Relaxed point defects in AlTaO4 (Pbcn)

Each is one defect in a periodic cell, named by the atoms that it adds and removes. Nearby atoms may have rearranged, and its site needn't be the most stable one. Unless it was free, the lattice is the bulk crystal's, which may come from another functional.

One interstitial Mg atom (Al16MgO64Ta16, charge +2), loosely relaxed in r2SCAN:
97
Lattice="0 0 -9.5181 8.9454 0 -4.7591 0 -11.2861 0" pbc="T T T"
O 7.939 -9.187 -12.364
O 7.755 -6.298 -12.269
O 7.723 -3.532 -12.295
O 7.901 -0.63 -12.269
O 5.503 -10.652 -11.514
O 5.694 -7.74 -11.511
O 5.673 -5.003 -11.536
O 5.491 -2.11 -11.497
Ta 6.708 -9.309 -10.903
Al 6.722 -6.354 -10.711
Ta 4.454 -3.749 -10.748
Al 4.482 -0.744 -10.685
Al 8.924 -0.734 -10.718
O 3.396 -10.665 -9.896
O 7.905 -10.568 -9.878
O 3.261 -7.751 -9.909
O 7.713 -7.776 -9.914
O 3.284 -4.997 -9.885
O 7.755 -5.006 -9.882
O 3.482 -2.12 -9.89
O 7.929 -2.107 -9.917
O 1.215 -6.268 -9.161
O 5.677 -6.302 -9.162
O 1.043 -0.663 -9.163
O 1.015 -9.165 -9.134
O 5.466 -9.232 -9.128
O 5.698 -3.566 -9.132
O 1.234 -3.538 -9.123
O 5.525 -0.636 -9.087
Al 0.033 -10.578 -8.357
Al 4.248 -10.55 -8.312
Mg 6.709 -10.511 -8.33
Ta 0.067 -7.501 -8.311
Ta 4.485 -7.534 -8.329
Ta 8.935 -7.534 -8.332
Al 6.71 -4.962 -8.33
Al 2.272 -4.905 -8.321
Ta 6.71 -2.071 -8.33
Ta 2.228 -1.915 -8.324
O 7.896 -0.635 -7.575
O 7.952 -9.232 -7.531
O 3.405 -9.145 -7.533
O 3.286 -6.296 -7.502
O 7.743 -6.303 -7.498
O 7.722 -3.566 -7.528
O 3.257 -3.529 -7.518
O 3.403 -0.641 -7.464
O 1.027 -10.631 -6.778
O 5.513 -10.568 -6.782
O 1.204 -5.008 -6.784
O 5.665 -5.006 -6.779
O 1.002 -2.113 -6.758
O 5.707 -7.777 -6.746
O 1.213 -7.749 -6.744
O 5.49 -2.107 -6.743
Ta 2.237 -9.408 -5.95
Al 2.237 -6.366 -5.951
Ta 0.005 -3.753 -5.967
Al 8.937 -0.743 -5.975
Al 6.697 -6.354 -5.95
Ta 4.469 -3.753 -5.933
Al 4.495 -0.735 -5.942
Ta 6.713 -9.31 -5.758
O 3.261 -7.749 -5.157
O 7.928 -2.11 -5.164
O 7.916 -10.652 -5.146
O 3.447 -10.631 -5.123
O 7.725 -7.74 -5.149
O 3.27 -5.008 -5.117
O 7.746 -5.003 -5.124
O 3.472 -2.114 -5.143
O 1.068 -9.146 -4.367
O 1.188 -6.296 -4.399
O 5.664 -6.298 -4.391
O 1.217 -3.529 -4.383
O 5.697 -3.533 -4.366
O 1.072 -0.641 -4.437
O 5.519 -0.63 -4.391
O 5.48 -9.187 -4.296
Al 0.225 -10.551 -3.588
Ta 4.407 -7.501 -3.591
Al 2.203 -4.905 -3.58
Al 6.71 -4.912 -3.571
Ta 2.246 -1.915 -3.577
Ta 6.71 -1.898 -3.571
Al 4.442 -10.579 -3.544
O 3.459 -9.165 -2.767
O 3.24 -3.538 -2.778
O 3.259 -6.268 -2.739
O 3.431 -0.663 -2.737
O 1.079 -10.666 -2.004
O 1.213 -7.752 -1.992
O 1.189 -4.997 -2.017
O 0.992 -2.12 -2.011
Ta 2.237 -9.357 -1.192
Al 2.237 -6.361 -1.192
Ta 0.019 -3.749 -1.153

One interstitial Mg atom (Al16MgO64Ta16), loosely relaxed in r2SCAN:
97
Lattice="0 0 -9.5181 8.9454 0 -4.7591 0 -11.2861 0" pbc="T T T"
Al 6.709 -4.915 -13.085
O 7.947 -9.202 -12.348
O 7.753 -6.289 -12.27
O 7.712 -3.535 -12.283
O 7.908 -0.643 -12.26
O 5.492 -10.685 -11.555
O 5.716 -7.77 -11.503
O 5.669 -5.017 -11.524
O 5.487 -2.121 -11.502
Ta 6.721 -9.427 -10.837
Ta 2.233 -9.446 -10.705
Al 6.716 -6.38 -10.731
Ta 4.479 -3.742 -10.706
Ta 8.927 -3.737 -10.698
Al 4.471 -0.756 -10.709
Al 8.942 -0.727 -10.709
O 3.456 -10.654 -9.879
O 7.906 -10.611 -9.882
O 7.77 -7.779 -9.922
O 3.201 -7.741 -9.942
O 3.276 -5 -9.87
O 7.732 -5.018 -9.88
O 3.468 -2.116 -9.901
O 7.93 -2.099 -9.912
O 1.193 -6.262 -9.159
O 5.525 -0.652 -9.161
O 1.054 -0.65 -9.171
O 1.026 -9.184 -9.127
O 5.48 -9.169 -9.147
O 5.668 -6.389 -9.124
O 5.693 -3.556 -9.118
O 1.215 -3.51 -9.137
Al 0.039 -10.583 -8.336
Al 4.512 -10.569 -8.339
Al 8.908 -10.565 -8.318
Mg 6.71 -7.934 -8.328
Ta 0.018 -7.534 -8.342
Ta 4.201 -7.546 -8.325
Al 2.199 -4.853 -8.335
Al 6.707 -4.931 -8.324
Ta 2.25 -1.89 -8.315
Ta 6.711 -1.915 -8.335
O 3.426 -9.189 -7.577
O 7.94 -9.163 -7.517
O 7.744 -6.382 -7.526
O 3.233 -6.182 -7.486
O 3.241 -3.508 -7.53
O 7.718 -3.549 -7.538
O 7.894 -0.651 -7.499
O 3.451 -0.63 -7.506
O 1.035 -10.651 -6.773
O 5.517 -10.619 -6.777
O 1.181 -4.977 -6.777
O 5.683 -5.024 -6.776
O 5.654 -7.786 -6.733
O 1.24 -7.739 -6.742
O 1.006 -2.108 -6.744
O 5.489 -2.11 -6.747
Al 2.239 -6.324 -5.952
Ta 4.492 -3.735 -5.956
Ta 8.937 -3.743 -5.952
Al 4.482 -0.731 -5.956
Ta 2.237 -9.396 -5.943
Al 6.703 -6.378 -5.926
Ta 6.697 -9.427 -5.817
O 7.708 -7.77 -5.15
O 3.238 -7.731 -5.157
O 3.463 -2.104 -5.155
O 7.93 -2.122 -5.153
O 7.926 -10.684 -5.108
O 3.44 -10.649 -5.137
O 3.293 -4.974 -5.12
O 7.751 -5.015 -5.128
O 5.665 -6.296 -4.382
O 1.235 -6.182 -4.42
O 1.227 -3.513 -4.37
O 5.701 -3.541 -4.371
O 1.024 -0.626 -4.395
O 5.509 -0.646 -4.4
O 1.061 -9.189 -4.327
O 5.473 -9.206 -4.315
Al 4.433 -10.582 -3.565
Ta 0.274 -7.54 -3.583
Ta 4.452 -7.539 -3.56
Al 2.274 -4.855 -3.562
Ta 2.222 -1.886 -3.592
Ta 6.711 -1.901 -3.574
O 3.45 -9.179 -2.777
O 3.253 -3.507 -2.76
O 3.276 -6.256 -2.741
O 3.419 -0.646 -2.734
O 1.02 -10.657 -2.026
O 1.275 -7.755 -1.961
O 1.194 -5.006 -2.032
O 1.004 -2.121 -2
Al 2.234 -6.331 -1.194
Al 0.003 -0.756 -1.196

One interstitial Mg atom (Al16MgO64Ta16, charge +1, atomic moments summing to 0.8 μB), loosely relaxed in r2SCAN:
97
Lattice="0 0 -9.5181 8.9454 0 -4.7591 0 -11.2861 0" pbc="T T T"
O 7.948 -9.198 -12.343
O 7.754 -6.294 -12.272
O 7.715 -3.535 -12.282
O 7.907 -0.642 -12.263
O 5.493 -10.682 -11.552
O 5.714 -7.772 -11.513
O 5.668 -5.017 -11.524
O 5.487 -2.121 -11.506
Ta 6.723 -9.432 -10.844
Al 6.716 -6.382 -10.73
Ta 4.479 -3.744 -10.706
Ta 8.927 -3.739 -10.698
Al 4.471 -0.759 -10.707
Al 8.941 -0.733 -10.709
O 3.452 -10.652 -9.878
O 7.9 -10.614 -9.887
O 7.764 -7.786 -9.922
O 3.206 -7.743 -9.941
O 3.278 -5.003 -9.869
O 7.735 -5.022 -9.881
O 3.47 -2.118 -9.897
O 7.929 -2.105 -9.91
O 5.482 -9.169 -9.153
O 1.194 -6.263 -9.158
O 5.526 -0.652 -9.16
O 1.057 -0.646 -9.171
O 1.028 -9.177 -9.134
O 5.666 -6.396 -9.122
O 5.695 -3.557 -9.122
O 1.216 -3.508 -9.141
Al 0.042 -10.581 -8.337
Al 4.515 -10.565 -8.339
Al 8.903 -10.565 -8.321
Mg 6.711 -7.944 -8.328
Ta 0.019 -7.527 -8.341
Ta 4.197 -7.537 -8.332
Al 6.709 -4.93 -8.326
Al 2.199 -4.848 -8.336
Ta 2.251 -1.886 -8.311
Ta 6.71 -1.914 -8.331
O 3.431 -9.179 -7.567
O 7.937 -9.169 -7.507
O 7.747 -6.39 -7.53
O 3.233 -6.188 -7.484
O 7.72 -3.553 -7.535
O 3.244 -3.51 -7.527
O 7.893 -0.652 -7.5
O 3.451 -0.626 -7.507
O 1.038 -10.649 -6.771
O 5.52 -10.617 -6.773
O 1.179 -4.977 -6.779
O 5.681 -5.023 -6.776
O 5.656 -7.787 -6.736
O 1.235 -7.738 -6.746
O 1.007 -2.108 -6.749
O 5.49 -2.108 -6.75
Al 2.237 -6.323 -5.951
Ta 4.493 -3.736 -5.959
Ta 8.938 -3.746 -5.953
Al 4.48 -0.735 -5.953
Ta 2.235 -9.399 -5.946
Al 6.703 -6.381 -5.928
Ta 6.695 -9.434 -5.815
O 3.24 -7.734 -5.152
O 3.463 -2.106 -5.151
O 7.93 -2.122 -5.15
O 7.927 -10.682 -5.11
O 3.437 -10.647 -5.134
O 7.706 -7.772 -5.142
O 3.295 -4.975 -5.122
O 7.75 -5.016 -5.13
O 5.664 -6.296 -4.384
O 1.238 -6.185 -4.419
O 1.228 -3.511 -4.373
O 5.701 -3.537 -4.374
O 1.024 -0.625 -4.395
O 5.512 -0.643 -4.397
O 1.052 -9.183 -4.335
O 5.472 -9.199 -4.319
Al 4.431 -10.58 -3.564
Ta 0.276 -7.532 -3.576
Ta 4.45 -7.528 -3.558
Al 6.708 -4.911 -3.569
Al 2.275 -4.848 -3.563
Ta 2.223 -1.885 -3.59
Ta 6.709 -1.901 -3.571
O 3.448 -9.175 -2.769
O 3.256 -3.507 -2.758
O 3.277 -6.26 -2.741
O 3.416 -0.644 -2.733
O 1.022 -10.656 -2.026
O 1.27 -7.752 -1.957
O 1.194 -5.005 -2.033
O 1.004 -2.121 -2.004
Ta 2.233 -9.454 -1.192
Al 2.234 -6.329 -1.192
Al 0.003 -0.762 -1.196
